Relaxed structures from a DFT study of an O vacancy holding one H in amorphous Ga-Zn oxide (Ga:Zn = 5:1)

They can include metastable forms and reference structures, such as a clean host or a free molecule. Learned potentials proposed many of the starting structures, and made any amorphous part.

A periodic cell (Ga60HO101Zn12, charge +1), relaxed in r2SCAN:
174
Lattice="12.78 0 0 0 12.78 0 0 0 12.78" pbc="T T T"
O 12.087 0.149 0.109
Zn 9.557 3.974 0.108
O 11.905 5.661 0.214
Ga 0.833 6.241 0.295
Ga 9.914 8.808 0.26
O 1.615 4.561 0.494
O 6.685 5.251 0.484
O 10.801 10.479 0.613
O 4.953 2.349 0.671
O 8.312 2.512 0.695
Ga 7.147 9.3 0.693
O 8.32 7.854 0.819
O 11.002 2.745 0.885
O 2.28 12.616 0.891
Ga 0.112 3.363 0.976
O 0.675 9.499 0.955
Ga 8.237 12.371 1.226
Zn 4.823 4.386 1.332
Zn 4.033 0.616 1.444
Ga 6.634 2.359 1.407
Ga 7.939 6.18 1.428
Ga 0.605 0.179 1.5
O 9.517 5.304 1.508
Ga 4.596 7.625 1.597
O 10.951 8.29 1.774
O 7.864 10.667 1.802
O 6.825 0.599 1.952
O 1.285 6.828 1.996
O 9.586 0.313 2.203
O 0.847 1.963 2.17
Ga 9.713 2.191 2.207
Zn 10.856 6.447 2.187
O 6.112 8.498 2.211
Ga 11.754 9.985 2.232
O 4.31 5.998 2.309
Ga 1.561 8.653 2.306
O 3.387 8.895 2.286
O 12.621 4.374 2.636
O 6.075 3.517 2.719
O 12.452 11.896 2.675
O 4.615 12.067 2.936
O 3.867 1.836 3.142
Ga 1.387 5.375 3.136
O 7.37 6.234 3.197
O 8.752 3.301 3.395
O 0.353 9.281 3.53
Ga 8.569 10.475 3.488
O 10.373 10.666 3.472
Ga 10.902 12.527 3.533
Ga 6.178 0.059 3.552
O 11.027 1.735 3.638
Ga 2.142 2.114 3.588
O 2.712 4.258 3.766
Ga 12.245 3.036 3.928
Ga 7.158 4.523 3.86
Ga 6.805 7.927 3.874
Ga 3.97 9.097 4.084
O 10.807 6.745 4.215
O 8.437 8.797 4.197
Ga 4.94 2.767 4.327
Zn 4.194 5.804 4.275
O 7.366 11.626 4.339
Ga 3.465 12.119 4.355
O 1.966 0.387 4.462
O 3.239 7.507 4.644
O 6.414 1.577 4.658
O 2.831 10.408 4.679
O 5.635 9.412 4.777
O 0.978 2.741 4.923
O 5.499 4.457 4.937
O 0.847 5.677 4.908
Ga 9.458 3.54 5.062
Ga 9.872 8.046 5.112
Ga 1.091 9.902 5.092
O 11.218 4.01 5.217
Ga 11.859 5.748 5.301
O 10.515 12.4 5.417
O 8.111 4.695 5.515
O 6.233 7.098 5.488
Ga 2.009 4.231 5.667
O 4.774 12.452 5.676
O 3.767 2.594 5.901
O 0.397 11.355 5.913
Ga 6.437 11.487 5.942
Ga 1.019 0.312 6.092
O 11.078 9.064 6.125
O 9.073 2.136 6.173
O 1.112 8.411 6.229
Ga 7.335 1.444 6.316
O 3.256 5.485 6.347
Zn 11.32 10.956 6.408
Ga 7.399 6.06 6.517
Ga 2.649 7.263 6.458
O 8.85 7.287 6.458
Ga 10.468 0.981 6.593
Ga 5.765 8.584 6.572
O 12.34 1.367 6.789
Ga 4.281 1.057 6.929
Zn 4.793 4.253 6.881
O 7.429 12.575 6.998
O 11.84 6.328 7.056
Ga 12.323 8.137 7.188
O 4.046 8.329 7.188
O 6.146 10.274 7.249
O 2.426 0.424 7.302
O 5.973 2.15 7.366
O 1.289 4.063 7.394
O 6.169 5.397 7.77
Ga 12.744 2.829 7.891
O 6.896 7.9 8.1
Ga 8.807 7.931 8.22
O 9.967 0.841 8.349
O 11.916 11.398 8.317
O 11.132 3.656 8.354
H 10.483 7.812 8.358
Ga 10.97 5.502 8.482
O 2.063 7.401 8.548
O 4.596 12.657 8.513
O 2.162 10.412 8.637
O 9.163 5.989 8.734
O 4.298 3.546 8.767
Ga 3.354 8.828 8.839
Ga 5.754 11.209 8.78
Ga 2.821 12.173 8.829
Ga 2.478 3.699 8.884
O 12.542 8.72 8.918
Ga 5.775 6.744 9.01
O 1.233 2.341 9.138
Ga 6.088 2.816 9.096
Zn 9.67 2.573 9.221
O 9.097 9.517 9.186
Ga 0.416 10.416 9.191
O 7.886 3.459 9.268
Ga 11.053 12.608 9.377
O 4.569 10.097 9.699
Zn 10.81 8.75 9.807
O 12.072 6.032 9.906
Ga 1.133 6.563 9.867
Ga 8.231 5.079 10.039
O 4.441 7.587 9.958
O 6.99 11.497 10.092
O 2.018 4.955 10.206
O 12.174 0.837 10.375
O 2.07 12.599 10.446
O 6.687 6.008 10.471
Ga 8.601 10.656 10.54
O 6.239 1.91 10.666
O 10.234 11.612 10.72
Ga 1.211 1.476 10.766
O 9.792 2.113 11.127
O 0.077 10.386 11.063
O 2.83 2.411 11.259
O 9.572 5.069 11.299
Ga 4.599 9.036 11.342
Zn 7.966 1.662 11.541
Ga 11.028 6.191 11.489
O 10.709 7.985 11.546
Zn 4.588 1.758 11.616
O 1.193 7.363 11.624
Ga 2.643 4.141 11.781
O 2.906 9.756 11.772
Ga 6.18 11.793 11.779
Ga 11.389 1.67 11.951
O 0.234 2.602 12.031
Ga 5.616 5.973 11.974
Ga 1.186 9.218 12.028
Ga 11.553 11.385 12.047
Zn 2.887 11.723 12.046
O 8.496 9.76 12.097
O 4.263 4.797 12.207
O 4.637 12.624 12.191
O 7.783 12.601 12.275
O 5.821 10.059 12.38
O 4.919 7.596 12.563

A periodic cell (Ga60HO101Zn12, charge +1), relaxed in HSE06:
174
Lattice="12.78 0 0 0 12.78 0 0 0 12.78" pbc="T T T"
O 12.085 0.141 0.102
Zn 9.566 3.992 0.133
O 11.887 5.696 0.217
Ga 0.819 6.238 0.296
Ga 9.914 8.818 0.252
O 1.595 4.558 0.465
O 6.679 5.268 0.48
O 10.822 10.474 0.595
O 4.971 2.336 0.679
O 8.313 2.516 0.69
Ga 7.151 9.308 0.695
O 8.316 7.862 0.807
O 11.008 2.746 0.877
O 0.679 9.486 0.946
O 2.281 12.613 0.894
Ga 0.129 3.334 0.979
Ga 8.239 12.371 1.228
Zn 4.837 4.385 1.33
Ga 6.646 2.354 1.421
Ga 7.923 6.198 1.427
Ga 0.603 0.168 1.486
Zn 4.018 0.639 1.457
O 9.497 5.324 1.518
Ga 4.602 7.629 1.592
O 10.937 8.311 1.776
O 7.866 10.671 1.805
O 6.846 0.602 1.972
O 1.281 6.823 1.993
O 9.594 0.315 2.19
O 0.853 1.942 2.17
Ga 9.718 2.187 2.196
Zn 10.829 6.475 2.19
O 6.115 8.5 2.206
Ga 11.75 9.994 2.227
O 4.324 6.005 2.294
Ga 1.557 8.648 2.297
O 3.383 8.877 2.296
O 12.633 4.354 2.623
O 6.079 3.512 2.722
O 12.448 11.896 2.666
O 4.606 12.114 2.957
O 3.841 1.89 3.139
Ga 1.362 5.382 3.14
O 7.355 6.242 3.194
O 8.749 3.293 3.377
O 0.364 9.292 3.521
Ga 8.568 10.472 3.489
O 10.365 10.68 3.459
Ga 10.904 12.532 3.522
Ga 6.186 0.06 3.56
O 11.032 1.737 3.621
Ga 2.122 2.084 3.608
O 2.703 4.318 3.798
Ga 12.235 3.043 3.924
Ga 7.142 4.533 3.852
Ga 6.797 7.935 3.876
Ga 3.96 9.082 4.088
O 10.784 6.754 4.222
O 8.429 8.803 4.209
Ga 4.934 2.761 4.347
Zn 4.169 5.792 4.251
O 7.35 11.608 4.337
Ga 3.474 12.111 4.383
O 1.978 0.383 4.5
O 6.409 1.571 4.668
O 3.238 7.5 4.658
O 2.832 10.402 4.676
O 5.622 9.393 4.772
O 0.974 2.768 4.905
O 5.485 4.459 4.931
O 0.802 5.686 4.901
Ga 9.44 3.532 5.04
Ga 9.853 8.045 5.128
Ga 1.095 9.893 5.089
O 11.194 4.014 5.195
Ga 11.822 5.748 5.303
O 10.541 12.409 5.409
O 8.098 4.689 5.497
O 6.24 7.107 5.49
Ga 1.97 4.275 5.661
O 4.787 12.441 5.692
O 3.796 2.57 5.917
O 0.409 11.34 5.92
Ga 6.454 11.494 5.955
Ga 1.027 0.289 6.125
O 11.067 9.062 6.121
O 9.08 2.133 6.158
O 1.108 8.405 6.229
Ga 7.344 1.442 6.317
O 3.224 5.493 6.379
Zn 11.325 10.957 6.407
Ga 7.385 6.05 6.502
Ga 2.652 7.274 6.467
O 8.842 7.266 6.467
Ga 10.479 0.986 6.582
Ga 5.761 8.584 6.572
O 12.354 1.373 6.782
Ga 4.299 1.046 6.942
Zn 4.77 4.265 6.877
O 7.475 12.572 6.976
O 11.827 6.329 7.053
Ga 12.313 8.136 7.177
O 4.044 8.336 7.193
O 6.154 10.273 7.246
O 2.438 0.413 7.32
O 5.991 2.118 7.386
O 1.287 4.047 7.389
O 6.164 5.403 7.762
Ga 12.745 2.828 7.896
O 6.89 7.902 8.102
Ga 8.796 7.917 8.225
O 9.993 0.855 8.338
H 10.485 7.806 8.334
O 11.929 11.413 8.314
O 11.144 3.668 8.359
Ga 10.976 5.511 8.491
O 4.606 12.633 8.514
O 2.056 7.419 8.569
O 2.166 10.413 8.654
O 4.3 3.539 8.756
O 9.177 6.003 8.766
Ga 3.355 8.825 8.846
Ga 5.754 11.184 8.788
Ga 2.834 12.165 8.842
Ga 2.482 3.696 8.873
O 12.527 8.738 8.894
Ga 5.783 6.742 9.011
O 1.232 2.35 9.143
Ga 6.097 2.822 9.093
Zn 9.676 2.579 9.22
O 9.085 9.493 9.193
Ga 0.417 10.416 9.184
O 7.892 3.472 9.263
Ga 11.059 12.614 9.373
O 4.569 10.084 9.703
Zn 10.808 8.739 9.797
O 12.078 6.041 9.912
Ga 1.144 6.558 9.879
O 4.451 7.585 9.955
Ga 8.234 5.08 10.05
O 6.993 11.48 10.094
O 2.03 4.953 10.195
O 12.187 0.821 10.378
O 6.681 5.995 10.47
Ga 8.606 10.645 10.535
O 2.087 12.606 10.45
O 6.248 1.936 10.667
O 10.242 11.599 10.702
Ga 1.223 1.474 10.762
O 9.803 2.086 11.114
O 0.087 10.381 11.055
O 2.839 2.414 11.255
O 9.576 5.061 11.305
Ga 4.597 9.03 11.345
Zn 7.973 1.659 11.546
Ga 11.02 6.198 11.486
O 10.687 7.985 11.538
Zn 4.601 1.756 11.622
O 1.194 7.359 11.63
Ga 2.645 4.14 11.772
O 2.909 9.753 11.775
Ga 6.187 11.783 11.779
Ga 11.396 1.663 11.945
O 0.245 2.575 12.039
Ga 5.606 5.973 11.969
Ga 1.192 9.214 12.023
Ga 11.561 11.383 12.028
O 8.501 9.779 12.105
Zn 2.9 11.725 12.051
O 4.26 4.795 12.209
O 4.65 12.619 12.179
O 7.774 12.602 12.284
O 5.83 10.048 12.372
O 4.912 7.593 12.56
